Relaxed structures from a DFT study of the aqueous cleavage of the Ga-O bond of GaF2(H2O)-OGa(OH)2(H2O) (a cluster model of Ga2O3) by HCl; 3 further explicit waters, its parts already together

They can include metastable forms and fragments. Learned potentials proposed many of the starting structures.

The reactants' complex (1 Cl, 2 F, 2 Ga, 13 H and 8 O atoms, singlet), relaxed in B3LYP-D4 in a continuum of water:
26
pbc="F F F"
O 2.124 -2.492 -0.408
Ga 1.467 -0.799 -0.437
O 2.645 0.6 -0.243
O 0.473 -0.459 -2.042
O 0.175 -0.472 0.94
Ga -0.359 1.181 1.723
O -2.297 0.514 1.816
F -0.445 1.518 3.508
F -0.847 2.462 0.509
Cl -2.273 -2.373 0.862
O -1.595 -2.02 -2.183
O 1.54 1.872 1.705
O -0.39 1.982 -2.094
H 1.439 -3.146 -0.615
H 3.565 0.317 -0.135
H -0.334 -1.071 -2.139
H 0.137 0.501 -2.099
H -2.437 -0.429 1.513
H -2.67 0.569 2.713
H -0.545 -1.156 0.934
H -1.852 -2.19 -1.245
H -1.371 -2.892 -2.547
H 2.104 1.443 0.972
H 2.007 1.723 2.544
H 0.292 2.6 -2.4
H -0.552 2.218 -1.152

The products' complex (1 Cl, 2 F, 2 Ga, 13 H and 8 O atoms, singlet), relaxed in B3LYP-D4 in a continuum of water:
26
pbc="F F F"
O -1.235 -2.644 2.143
Ga -0.36 -1.686 0.872
O 0.788 -2.575 -0.248
O -1.604 -0.911 -0.382
O 0.549 -0.165 1.613
Ga 1.435 0.933 -1.606
O 2.336 0.582 0.009
F 0.708 2.525 -0.86
F -0.3 0.441 -2.125
Cl 2.582 1.785 -3.308
O -3.069 0.852 0.809
O 1.909 -1.074 -2.095
O -0.729 2.139 1.315
H -1.626 -2.072 2.821
H 1.424 -3.138 0.22
H -2.253 -0.253 0.048
H -1.138 -0.404 -1.11
H 1.351 0.117 0.999
H 2.985 -0.129 -0.099
H -0.006 0.669 1.654
H -2.322 1.468 1.013
H -3.669 1.346 0.229
H 1.495 -1.691 -1.41
H 1.561 -1.357 -2.955
H -0.211 2.381 0.502
H -0.6 2.86 1.95

An intermediate (1 Cl, 2 F, 2 Ga, 13 H and 8 O atoms, singlet), relaxed in B3LYP-D4 in a continuum of water:
26
pbc="F F F"
O -0.56 -1.031 -1.495
Ga -0.607 0.866 -1.19
O -0.085 1.764 -2.686
O -2.315 1.121 -0.573
O 0.625 1.138 0.244
Ga 2.267 0.309 0.565
O 1.662 -1.698 -2.679
F 1.922 -1.309 1.33
F 3.038 -0.025 -1.048
Cl 3.584 1.494 1.835
O -2.404 -0.252 1.742
O -0.65 -2.171 0.821
O -0.538 1.555 2.53
H 0.27 -1.332 -1.992
H 0.879 1.75 -2.787
H -2.517 0.249 0.889
H -2.526 2.056 -0.435
H -0.603 -1.552 -0.616
H 2.265 -1.098 -2.19
H 1.694 -1.401 -3.602
H -3.293 -0.418 2.09
H -1.26 0.883 2.458
H -1.286 -1.562 1.267
H 0.236 -1.917 1.152
H 0.163 1.341 1.128
H 0.041 1.241 3.242

A reactant or product on its own (1 Cl, 2 F, 1 Ga, 2 H and 1 O atoms, singlet), relaxed in B3LYP-D4 in a continuum of water:
7
pbc="F F F"
O -0.745 0.777 0.556
Ga 0.392 -0.586 -0.281
F -0.814 -1.5 -1.246
F 1.518 0.315 -1.354
Cl 1.357 -1.697 1.308
H -1.413 1.194 -0.022
H -0.295 1.496 1.039
